Relaxed structures from a DFT study of interstitial F at the 1/2⟨110⟩ edge dislocation in Ir (Fm-3m)

They can include metastable forms and reference structures, such as a clean host or a free molecule. Learned potentials proposed many of the starting structures, and made any amorphous part.

The defect in the dipole's cell (FIr744), relaxed in PBEsol with the first 506 atoms held:
745
Lattice="42.242 0 0 0.0701 26.5451 2.3458 0 0 9.383" pbc="T T T"
Ir 19.674 1.133 0.743
Ir 2.668 1.22 0.73
Ir 16.853 1.278 0.72
Ir 5.489 1.352 0.706
Ir 8.315 1.439 0.677
Ir 11.181 1.449 0.669
Ir 14.026 1.4 0.69
Ir 28.224 7.383 0.734
Ir 30.926 7.353 0.733
Ir 33.63 7.372 0.733
Ir 36.332 7.435 0.734
Ir 25.526 7.457 0.736
Ir 39.026 7.532 0.736
Ir 22.84 7.565 0.741
Ir 41.702 7.654 0.747
Ir 39.303 0.955 0.769
Ir 42.103 1.085 0.75
Ir 20.177 7.7 0.76
Ir 2.107 7.796 0.775
Ir 17.555 7.863 0.803
Ir 4.707 7.96 0.83
Ir 7.276 8.044 0.896
Ir 9.841 8.022 0.949
Ir 12.414 8.031 0.931
Ir 14.977 8.009 0.867
Ir 6.8 3.602 1.431
Ir 9.733 3.622 1.377
Ir 12.665 3.618 1.392
Ir 37.836 3.08 1.538
Ir 21.181 3.238 1.515
Ir 40.616 3.198 1.523
Ir 1.162 3.329 1.503
Ir 18.383 3.382 1.49
Ir 3.962 3.468 1.474
Ir 15.565 3.534 1.456
Ir 26.924 9.634 1.507
Ir 29.598 9.582 1.502
Ir 32.273 9.576 1.502
Ir 34.949 9.616 1.505
Ir 24.257 9.728 1.515
Ir 37.622 9.698 1.511
Ir 40.283 9.813 1.522
Ir 0.686 9.95 1.541
Ir 21.604 9.854 1.529
Ir 40.096 16.521 1.542
Ir 35.063 2.984 1.55
Ir 18.97 10.005 1.554
Ir 3.313 10.1 1.57
Ir 5.931 10.223 1.606
Ir 13.737 10.248 1.623
Ir 16.351 10.158 1.589
Ir 8.541 10.271 1.633
Ir 11.137 10.272 1.638
Ir 0.492 16.664 1.564
Ir 3.149 16.787 1.577
Ir 16.514 16.827 1.579
Ir 5.818 16.881 1.584
Ir 8.494 16.936 1.588
Ir 11.169 16.945 1.59
Ir 13.844 16.908 1.586
Ir 8.284 5.759 2.011
Ir 11.192 5.761 1.983
Ir 14.15 5.728 2.069
Ir 17.116 5.632 2.23
Ir 5.264 5.703 2.182
Ir 30.916 5.138 2.314
Ir 25.435 5.249 2.306
Ir 28.178 5.171 2.312
Ir 33.652 5.159 2.313
Ir 36.393 5.227 2.308
Ir 39.138 5.327 2.3
Ir 22.684 5.359 2.296
Ir 41.892 5.447 2.288
Ir 19.923 5.49 2.277
Ir 2.424 5.579 2.26
Ir 36.253 11.873 2.282
Ir 38.904 11.98 2.296
Ir 41.544 12.115 2.315
Ir 20.355 12.164 2.323
Ir 1.937 12.261 2.339
Ir 41.312 18.822 2.337
Ir 40.864 25.39 2.347
Ir 1.424 25.523 2.329
Ir 4.221 25.648 2.309
Ir 18.241 25.573 2.321
Ir 7.017 25.749 2.291
Ir 15.44 25.696 2.301
Ir 9.823 25.798 2.282
Ir 12.638 25.779 2.285
Ir 17.726 12.317 2.352
Ir 4.569 12.395 2.368
Ir 15.094 12.433 2.383
Ir 7.204 12.476 2.398
Ir 9.835 12.503 2.415
Ir 12.462 12.49 2.409
Ir 1.739 18.95 2.353
Ir 4.428 19.056 2.357
Ir 7.128 19.131 2.358
Ir 15.235 19.091 2.356
Ir 9.832 19.166 2.358
Ir 12.534 19.152 2.358
Ir 38.052 25.254 2.368
Ir 6.901 1.404 3.036
Ir 12.611 1.437 3.022
Ir 9.741 1.451 3.015
Ir 37.904 0.892 3.124
Ir 40.702 1.019 3.105
Ir 1.263 1.153 3.086
Ir 18.266 1.205 3.077
Ir 4.078 1.289 3.065
Ir 15.44 1.345 3.052
Ir 26.874 7.415 3.08
Ir 29.575 7.362 3.079
Ir 32.278 7.357 3.079
Ir 34.981 7.399 3.079
Ir 24.181 7.507 3.083
Ir 37.68 7.48 3.08
Ir 21.505 7.63 3.094
Ir 40.367 7.59 3.086
Ir 0.788 7.722 3.104
Ir 18.86 7.777 3.123
Ir 3.413 7.877 3.145
Ir 37.529 14.145 3.074
Ir 40.161 14.284 3.102
Ir 0.554 14.429 3.126
Ir 19.109 14.479 3.132
Ir 3.196 14.561 3.144
Ir 16.465 14.604 3.149
Ir 0.226 21.094 3.146
Ir 2.979 21.211 3.135
Ir 5.723 21.307 3.128
Ir 13.938 21.339 3.125
Ir 16.682 21.254 3.132
Ir 8.463 21.368 3.123
Ir 11.2 21.38 3.123
Ir 16.264 7.949 3.179
Ir 5.994 8.019 3.209
Ir 13.695 8.034 3.247
Ir 5.849 14.661 3.157
Ir 8.505 14.715 3.168
Ir 11.159 14.723 3.171
Ir 13.813 14.687 3.163
Ir 39.701 20.963 3.17
Ir 8.557 8.041 3.273
Ir 11.129 8.018 3.297
Ir 8.262 3.624 3.741
Ir 11.193 3.619 3.722
Ir 19.783 3.308 3.849
Ir 2.56 3.398 3.836
Ir 5.374 3.54 3.803
Ir 16.979 3.456 3.82
Ir 14.134 3.597 3.773
Ir 28.261 9.602 3.85
Ir 30.936 9.573 3.847
Ir 33.611 9.59 3.849
Ir 36.449 3.028 3.89
Ir 39.225 3.137 3.877
Ir 42.009 3.262 3.859
Ir 25.59 9.676 3.856
Ir 36.286 9.652 3.853
Ir 22.928 9.787 3.867
Ir 38.954 9.752 3.861
Ir 20.285 9.927 3.886
Ir 41.608 9.879 3.876
Ir 2.001 10.024 3.9
Ir 17.659 10.085 3.916
Ir 4.623 10.17 3.934
Ir 38.783 16.446 3.872
Ir 41.413 16.594 3.9
Ir 1.818 16.728 3.917
Ir 4.482 16.838 3.927
Ir 17.845 16.773 3.92
Ir 7.156 16.914 3.933
Ir 9.832 16.946 3.935
Ir 12.507 16.933 3.934
Ir 15.18 16.873 3.929
Ir 40.962 23.214 3.93
Ir 1.507 23.342 3.911
Ir 4.286 23.459 3.897
Ir 7.058 23.548 3.886
Ir 15.374 23.501 3.892
Ir 9.83 23.593 3.882
Ir 12.601 23.575 3.884
Ir 15.043 10.213 3.953
Ir 7.238 10.257 3.968
Ir 9.84 10.274 3.984
Ir 12.435 10.265 3.979
Ir 9.744 5.763 4.33
Ir 6.777 5.737 4.43
Ir 12.648 5.752 4.35
Ir 15.676 5.691 4.517
Ir 24.061 5.301 4.647
Ir 37.765 5.274 4.65
Ir 21.305 5.423 4.634
Ir 40.514 5.385 4.641
Ir 1.031 5.513 4.623
Ir 3.833 5.646 4.58
Ir 18.526 5.561 4.604
Ir 34.925 11.836 4.621
Ir 37.58 11.921 4.634
Ir 5.619 25.703 4.646
Ir 14.04 25.745 4.637
Ir 8.418 25.781 4.63
Ir 11.232 25.798 4.628
Ir 29.547 5.148 4.66
Ir 32.284 5.142 4.66
Ir 26.807 5.205 4.655
Ir 35.022 5.188 4.657
Ir 40.225 12.045 4.651
Ir 0.62 12.187 4.672
Ir 19.04 12.241 4.683
Ir 3.253 12.332 4.699
Ir 5.886 12.443 4.729
Ir 16.41 12.382 4.713
Ir 13.778 12.468 4.744
Ir 39.99 18.75 4.668
Ir 0.401 18.888 4.692
Ir 3.081 19.006 4.701
Ir 16.582 19.046 4.701
Ir 5.777 19.098 4.703
Ir 13.885 19.127 4.703
Ir 8.48 19.154 4.704
Ir 11.183 19.165 4.704
Ir 39.46 25.323 4.703
Ir 42.266 25.457 4.684
Ir 2.823 25.587 4.665
Ir 16.84 25.638 4.656
Ir 8.52 12.495 4.755
Ir 11.148 12.501 4.761
Ir 19.675 1.132 5.434
Ir 42.103 1.085 5.442
Ir 2.668 1.22 5.422
Ir 16.853 1.279 5.411
Ir 5.489 1.353 5.398
Ir 8.315 1.439 5.369
Ir 11.181 1.449 5.36
Ir 14.027 1.4 5.381
Ir 28.224 7.383 5.425
Ir 30.926 7.353 5.424
Ir 33.63 7.372 5.425
Ir 36.332 7.435 5.425
Ir 25.526 7.457 5.427
Ir 39.026 7.532 5.428
Ir 22.84 7.565 5.433
Ir 41.702 7.653 5.439
Ir 38.845 14.211 5.434
Ir 39.303 0.955 5.46
Ir 20.177 7.7 5.451
Ir 2.107 7.796 5.467
Ir 17.555 7.863 5.494
Ir 4.706 7.96 5.521
Ir 41.478 14.357 5.46
Ir 1.874 14.498 5.481
Ir 17.789 14.546 5.487
Ir 4.521 14.617 5.497
Ir 7.177 14.694 5.509
Ir 9.832 14.725 5.517
Ir 12.485 14.711 5.514
Ir 15.139 14.652 5.502
Ir 41.089 21.03 5.501
Ir 1.604 21.155 5.486
Ir 4.352 21.263 5.477
Ir 7.094 21.343 5.471
Ir 15.309 21.3 5.474
Ir 9.832 21.38 5.468
Ir 12.568 21.366 5.469
Ir 7.276 8.044 5.588
Ir 9.841 8.022 5.641
Ir 12.414 8.031 5.622
Ir 14.977 8.009 5.559
Ir 15.564 3.534 6.148
Ir 6.8 3.602 6.122
Ir 9.733 3.622 6.068
Ir 12.665 3.618 6.084
Ir 35.063 2.984 6.241
Ir 37.836 3.08 6.229
Ir 21.181 3.238 6.207
Ir 40.616 3.198 6.214
Ir 1.162 3.329 6.194
Ir 18.384 3.381 6.181
Ir 3.962 3.468 6.166
Ir 26.924 9.634 6.198
Ir 29.598 9.582 6.194
Ir 32.273 9.576 6.193
Ir 34.949 9.616 6.197
Ir 24.257 9.728 6.206
Ir 37.622 9.698 6.203
Ir 40.283 9.813 6.213
Ir 0.686 9.95 6.232
Ir 21.604 9.854 6.221
Ir 18.97 10.005 6.245
Ir 40.096 16.521 6.234
Ir 2.897 23.403 6.249
Ir 16.763 23.449 6.244
Ir 5.673 23.508 6.236
Ir 13.988 23.544 6.232
Ir 8.444 23.577 6.229
Ir 11.215 23.592 6.228
Ir 3.313 10.1 6.262
Ir 5.931 10.223 6.298
Ir 13.737 10.248 6.314
Ir 16.351 10.158 6.28
Ir 8.541 10.271 6.324
Ir 11.137 10.272 6.33
Ir 0.492 16.664 6.256
Ir 3.149 16.787 6.269
Ir 16.514 16.827 6.271
Ir 5.818 16.881 6.276
Ir 8.494 16.936 6.28
Ir 11.169 16.945 6.281
Ir 13.844 16.908 6.277
Ir 39.565 23.145 6.288
Ir 0.115 23.28 6.266
Ir 8.284 5.759 6.702
Ir 11.192 5.761 6.675
Ir 14.15 5.728 6.76
Ir 17.116 5.632 6.922
Ir 5.264 5.703 6.873
Ir 30.916 5.138 7.006
Ir 25.435 5.249 6.998
Ir 28.178 5.17 7.004
Ir 33.652 5.159 7.005
Ir 36.393 5.227 7
Ir 39.138 5.327 6.992
Ir 22.684 5.359 6.987
Ir 41.892 5.447 6.98
Ir 19.923 5.49 6.968
Ir 2.424 5.579 6.952
Ir 36.253 11.873 6.973
Ir 38.904 11.98 6.988
Ir 41.544 12.115 7.006
Ir 20.355 12.164 7.015
Ir 1.936 12.261 7.031
Ir 17.726 12.317 7.043
Ir 41.312 18.822 7.029
Ir 1.739 18.95 7.044
Ir 4.428 19.056 7.048
Ir 7.128 19.131 7.049
Ir 15.235 19.091 7.048
Ir 9.832 19.166 7.05
Ir 12.534 19.152 7.049
Ir 40.864 25.39 7.039
Ir 1.424 25.523 7.02
Ir 4.221 25.648 7.001
Ir 18.241 25.573 7.013
Ir 7.017 25.749 6.983
Ir 15.441 25.696 6.992
Ir 9.823 25.798 6.973
Ir 12.638 25.779 6.977
Ir 4.569 12.395 7.059
Ir 15.094 12.433 7.075
Ir 7.204 12.476 7.089
Ir 9.835 12.503 7.106
Ir 12.462 12.49 7.101
Ir 38.052 25.254 7.06
Ir 15.44 1.345 7.743
Ir 6.901 1.405 7.728
Ir 12.611 1.437 7.714
Ir 9.741 1.451 7.706
Ir 37.904 0.892 7.816
Ir 40.702 1.019 7.797
Ir 1.264 1.153 7.778
Ir 18.266 1.205 7.769
Ir 4.078 1.289 7.756
Ir 26.874 7.415 7.772
Ir 29.575 7.362 7.77
Ir 32.278 7.357 7.77
Ir 34.981 7.399 7.771
Ir 24.181 7.507 7.775
Ir 37.68 7.48 7.772
Ir 21.505 7.63 7.786
Ir 40.367 7.59 7.777
Ir 0.788 7.722 7.796
Ir 18.86 7.777 7.815
Ir 3.413 7.877 7.837
Ir 37.529 14.145 7.766
Ir 40.161 14.284 7.794
Ir 0.554 14.429 7.817
Ir 19.109 14.479 7.824
Ir 3.196 14.561 7.835
Ir 16.465 14.604 7.841
Ir 5.849 14.661 7.849
Ir 0.226 21.094 7.838
Ir 2.979 21.211 7.827
Ir 5.723 21.307 7.819
Ir 13.938 21.339 7.817
Ir 16.682 21.254 7.824
Ir 8.463 21.368 7.815
Ir 11.2 21.38 7.814
Ir 16.264 7.949 7.87
Ir 5.994 8.019 7.9
Ir 13.695 8.034 7.938
Ir 8.505 14.715 7.86
Ir 11.159 14.723 7.863
Ir 13.813 14.687 7.855
Ir 39.701 20.963 7.862
Ir 8.558 8.041 7.964
Ir 11.129 8.018 7.988
Ir 8.262 3.625 8.433
Ir 11.194 3.619 8.413
Ir 19.783 3.308 8.541
Ir 2.56 3.398 8.527
Ir 5.374 3.54 8.494
Ir 16.979 3.456 8.511
Ir 14.134 3.597 8.465
Ir 28.261 9.602 8.542
Ir 30.935 9.573 8.539
Ir 33.611 9.59 8.54
Ir 25.59 9.676 8.547
Ir 36.286 9.652 8.545
Ir 36.449 3.028 8.582
Ir 39.225 3.137 8.568
Ir 42.009 3.262 8.551
Ir 22.928 9.787 8.558
Ir 38.954 9.752 8.553
Ir 20.285 9.927 8.577
Ir 41.608 9.879 8.567
Ir 2.001 10.024 8.591
Ir 17.659 10.085 8.608
Ir 4.623 10.17 8.625
Ir 15.043 10.213 8.644
Ir 38.783 16.446 8.564
Ir 41.413 16.594 8.592
Ir 1.818 16.728 8.609
Ir 4.482 16.838 8.619
Ir 17.845 16.773 8.612
Ir 7.156 16.914 8.624
Ir 9.832 16.946 8.627
Ir 12.507 16.933 8.625
Ir 15.18 16.873 8.62
Ir 40.962 23.214 8.622
Ir 1.507 23.342 8.603
Ir 4.286 23.459 8.588
Ir 7.058 23.548 8.577
Ir 15.374 23.501 8.583
Ir 9.83 23.593 8.574
Ir 12.601 23.575 8.575
Ir 7.238 10.257 8.659
Ir 9.84 10.274 8.675
Ir 12.435 10.265 8.671
Ir 9.744 5.764 9.022
Ir 12.648 5.752 9.041
Ir 6.776 5.737 9.122
Ir 15.676 5.691 9.209
Ir 26.807 5.205 9.347
Ir 35.022 5.188 9.348
Ir 24.061 5.301 9.339
Ir 37.765 5.274 9.342
Ir 21.305 5.423 9.326
Ir 40.515 5.385 9.332
Ir 1.031 5.513 9.315
Ir 3.833 5.646 9.271
Ir 18.526 5.561 9.295
Ir 34.925 11.836 9.313
Ir 37.58 11.921 9.326
Ir 40.225 12.045 9.342
Ir 16.84 25.638 9.348
Ir 5.619 25.703 9.337
Ir 14.04 25.745 9.329
Ir 8.418 25.781 9.322
Ir 11.232 25.798 9.319
Ir 29.547 5.148 9.351
Ir 32.284 5.142 9.352
Ir 0.62 12.187 9.363
Ir 19.04 12.241 9.374
Ir 3.253 12.332 9.39
Ir 5.886 12.443 9.421
Ir 16.41 12.382 9.404
Ir 8.52 12.495 9.446
Ir 13.777 12.468 9.436
Ir 39.99 18.75 9.36
Ir 0.401 18.888 9.384
Ir 3.081 19.006 9.393
Ir 16.582 19.046 9.392
Ir 5.777 19.098 9.395
Ir 13.885 19.127 9.395
Ir 8.48 19.154 9.395
Ir 11.183 19.165 9.395
Ir 39.46 25.323 9.395
Ir 42.266 25.457 9.375
Ir 2.823 25.587 9.356
Ir 11.148 12.501 9.452
Ir 38.845 14.211 10.126
Ir 41.478 14.357 10.152
Ir 1.874 14.498 10.172
Ir 17.789 14.546 10.179
Ir 4.521 14.617 10.188
Ir 7.177 14.694 10.201
Ir 9.832 14.725 10.209
Ir 12.485 14.711 10.206
Ir 15.139 14.652 10.194
Ir 41.089 21.03 10.192
Ir 1.604 21.155 10.178
Ir 4.352 21.263 10.168
Ir 7.094 21.343 10.162
Ir 15.309 21.3 10.166
Ir 9.832 21.38 10.16
Ir 12.568 21.366 10.161
Ir 2.897 23.403 10.941
Ir 16.763 23.449 10.936
Ir 5.673 23.508 10.928
Ir 13.988 23.544 10.924
Ir 8.444 23.577 10.92
Ir 11.215 23.592 10.92
Ir 39.565 23.145 10.979
Ir 0.115 23.28 10.957
Ir 28.096 0.739 0.784
Ir 30.902 0.713 0.807
Ir 25.3 0.845 0.763
Ir 33.723 0.765 0.805
Ir 36.519 0.845 0.79
Ir 22.482 0.998 0.753
Ir 29.522 2.932 1.548
Ir 26.752 2.994 1.538
Ir 23.976 3.106 1.525
Ir 29.654 16.223 1.48
Ir 32.257 16.221 1.475
Ir 27.053 16.294 1.496
Ir 34.86 16.264 1.491
Ir 24.436 16.415 1.521
Ir 37.473 16.374 1.515
Ir 21.809 16.564 1.546
Ir 32.295 2.936 1.554
Ir 19.171 16.708 1.566
Ir 30.976 18.421 2.214
Ir 28.408 18.5 2.212
Ir 33.532 18.454 2.214
Ir 28.286 11.816 2.28
Ir 30.942 11.787 2.272
Ir 33.598 11.807 2.275
Ir 25.635 11.901 2.289
Ir 22.99 12.018 2.302
Ir 36.094 18.518 2.262
Ir 25.846 18.564 2.257
Ir 23.232 18.721 2.308
Ir 38.681 18.671 2.307
Ir 20.587 18.863 2.332
Ir 17.921 18.991 2.349
Ir 23.845 25.298 2.341
Ir 21.04 25.444 2.329
Ir 26.708 25.108 2.354
Ir 29.582 25.066 2.424
Ir 32.453 25.092 2.432
Ir 35.26 25.154 2.401
Ir 29.635 14.008 3.04
Ir 32.263 14.008 3.039
Ir 29.495 0.71 3.144
Ir 26.696 0.785 3.118
Ir 35.121 0.799 3.146
Ir 23.891 0.922 3.101
Ir 21.078 1.067 3.092
Ir 34.896 14.047 3.054
Ir 27.003 14.074 3.059
Ir 24.369 14.188 3.085
Ir 21.739 14.328 3.107
Ir 24.822 20.859 3.064
Ir 22.11 21.01 3.103
Ir 19.403 21.14 3.122
Ir 32.321 0.737 3.154
Ir 36.888 20.84 3.238
Ir 33.991 20.769 3.389
Ir 31.176 20.718 3.498
Ir 28.13 20.771 3.547
Ir 28.358 16.25 3.829
Ir 30.952 16.224 3.824
Ir 33.555 16.239 3.827
Ir 36.166 16.31 3.848
Ir 30.902 2.92 3.897
Ir 25.367 3.045 3.877
Ir 28.137 2.952 3.892
Ir 33.68 2.958 3.899
Ir 22.581 3.171 3.865
Ir 25.746 16.341 3.851
Ir 23.125 16.494 3.879
Ir 20.495 16.64 3.902
Ir 26.531 22.899 3.91
Ir 23.711 23.13 3.916
Ir 20.919 23.269 3.903
Ir 18.143 23.393 3.899
Ir 35.37 22.961 4.003
Ir 38.179 23.078 3.959
Ir 29.657 22.863 4.095
Ir 32.52 22.912 4.063
Ir 29.676 18.532 4.538
Ir 29.614 11.795 4.62
Ir 32.27 11.789 4.617
Ir 26.96 11.851 4.629
Ir 24.311 11.954 4.639
Ir 32.251 18.441 4.556
Ir 27.132 18.478 4.577
Ir 34.81 18.473 4.582
Ir 37.382 18.589 4.631
Ir 24.549 18.653 4.621
Ir 21.672 12.089 4.658
Ir 21.914 18.797 4.663
Ir 19.258 18.931 4.688
Ir 28.109 25.057 4.719
Ir 25.28 25.204 4.688
Ir 36.66 25.201 4.729
Ir 22.44 25.374 4.68
Ir 19.635 25.51 4.669
Ir 31.02 25.074 4.776
Ir 33.857 25.117 4.761
Ir 22.482 0.998 5.442
Ir 28.32 14.037 5.392
Ir 30.954 13.992 5.381
Ir 33.58 14.02 5.39
Ir 25.686 14.121 5.42
Ir 36.213 14.09 5.41
Ir 23.053 14.253 5.44
Ir 26.102 20.741 5.371
Ir 23.447 20.94 5.441
Ir 28.094 0.735 5.48
Ir 30.902 0.711 5.494
Ir 33.722 0.763 5.496
Ir 36.518 0.844 5.481
Ir 25.292 0.854 5.457
Ir 20.424 14.404 5.464
Ir 38.308 20.896 5.542
Ir 20.753 21.077 5.464
Ir 18.029 21.2 5.472
Ir 35.445 20.797 5.649
Ir 32.534 20.739 5.811
Ir 29.643 20.757 5.92
Ir 29.521 2.927 6.242
Ir 32.293 2.933 6.246
Ir 26.753 2.991 6.231
Ir 23.974 3.107 6.218
Ir 29.663 16.222 6.16
Ir 32.253 16.228 6.167
Ir 27.053 16.284 6.181
Ir 34.859 16.266 6.182
Ir 24.435 16.418 6.207
Ir 37.474 16.373 6.207
Ir 21.81 16.566 6.237
Ir 19.528 23.332 6.246
Ir 19.17 16.707 6.257
Ir 36.779 23.014 6.323
Ir 25.113 23.056 6.26
Ir 22.299 23.201 6.25
Ir 28.112 22.911 6.372
Ir 31.087 22.894 6.427
Ir 33.949 22.922 6.379
Ir 28.429 18.428 6.938
Ir 30.963 18.485 6.88
Ir 33.531 18.452 6.91
Ir 25.851 18.575 6.948
Ir 28.286 11.817 6.969
Ir 30.943 11.785 6.964
Ir 33.599 11.804 6.966
Ir 25.633 11.898 6.978
Ir 22.989 12.017 6.995
Ir 36.095 18.518 6.952
Ir 23.229 18.721 6.992
Ir 38.68 18.671 6.998
Ir 20.588 18.865 7.022
Ir 17.92 18.989 7.04
Ir 26.69 25.13 7.045
Ir 23.845 25.3 7.029
Ir 21.036 25.445 7.021
Ir 29.544 25.049 7.095
Ir 32.447 25.092 7.113
Ir 35.258 25.152 7.091
Ir 27.41 20.691 7.516
Ir 29.637 14.009 7.729
Ir 32.265 14.003 7.729
Ir 34.896 14.048 7.745
Ir 29.494 0.707 7.834
Ir 32.31 0.729 7.841
Ir 26.696 0.781 7.811
Ir 35.122 0.801 7.837
Ir 23.886 0.925 7.797
Ir 21.077 1.068 7.784
Ir 27.002 14.066 7.751
Ir 24.369 14.19 7.774
Ir 21.739 14.326 7.798
Ir 24.778 20.862 7.761
Ir 22.082 21.007 7.799
Ir 19.384 21.141 7.814
Ir 36.88 20.843 7.932
Ir 34.013 20.767 8.088
Ir 31.139 20.745 8.18
Ir 28.36 16.24 8.518
Ir 30.962 16.215 8.508
Ir 33.556 16.237 8.519
Ir 25.738 16.333 8.537
Ir 36.166 16.311 8.539
Ir 30.906 2.92 8.589
Ir 25.367 3.045 8.569
Ir 28.137 2.952 8.581
Ir 33.682 2.96 8.591
Ir 22.579 3.173 8.558
Ir 23.121 16.491 8.57
Ir 20.493 16.639 8.593
Ir 26.485 22.958 8.617
Ir 23.694 23.132 8.607
Ir 38.18 23.078 8.649
Ir 20.913 23.27 8.593
Ir 18.14 23.395 8.592
Ir 29.698 22.936 8.737
Ir 35.372 22.967 8.695
Ir 32.527 22.911 8.751
Ir 32.252 18.467 9.231
Ir 29.614 11.798 9.31
Ir 32.27 11.789 9.311
Ir 26.959 11.85 9.32
Ir 24.31 11.955 9.332
Ir 21.672 12.09 9.35
Ir 27.117 18.444 9.276
Ir 29.702 18.427 9.256
Ir 34.812 18.469 9.276
Ir 24.535 18.641 9.318
Ir 37.382 18.591 9.323
Ir 21.909 18.792 9.359
Ir 19.256 18.932 9.38
Ir 28.094 25.019 9.418
Ir 25.259 25.218 9.387
Ir 36.662 25.202 9.422
Ir 22.439 25.374 9.371
Ir 19.633 25.511 9.362
F 28.21 20.81 9.528
Ir 31.032 25.077 9.463
Ir 33.859 25.12 9.453
Ir 28.319 14.029 10.086
Ir 30.95 14.001 10.073
Ir 33.581 14.018 10.081
Ir 25.687 14.12 10.109
Ir 36.213 14.089 10.102
Ir 23.056 14.262 10.135
Ir 26.019 20.738 10.106
Ir 23.433 20.928 10.119
Ir 20.742 21.076 10.15
Ir 20.425 14.404 10.156
Ir 38.318 20.896 10.23
Ir 18.02 21.2 10.164
Ir 35.46 20.795 10.344
Ir 32.565 20.761 10.488
Ir 29.88 20.66 10.656
Ir 22.299 23.198 10.941
Ir 19.53 23.331 10.938
Ir 25.131 23.045 10.965
Ir 36.784 23.015 11.015
Ir 28.202 22.909 11.142
Ir 31.068 22.925 11.106
Ir 33.967 22.93 11.068
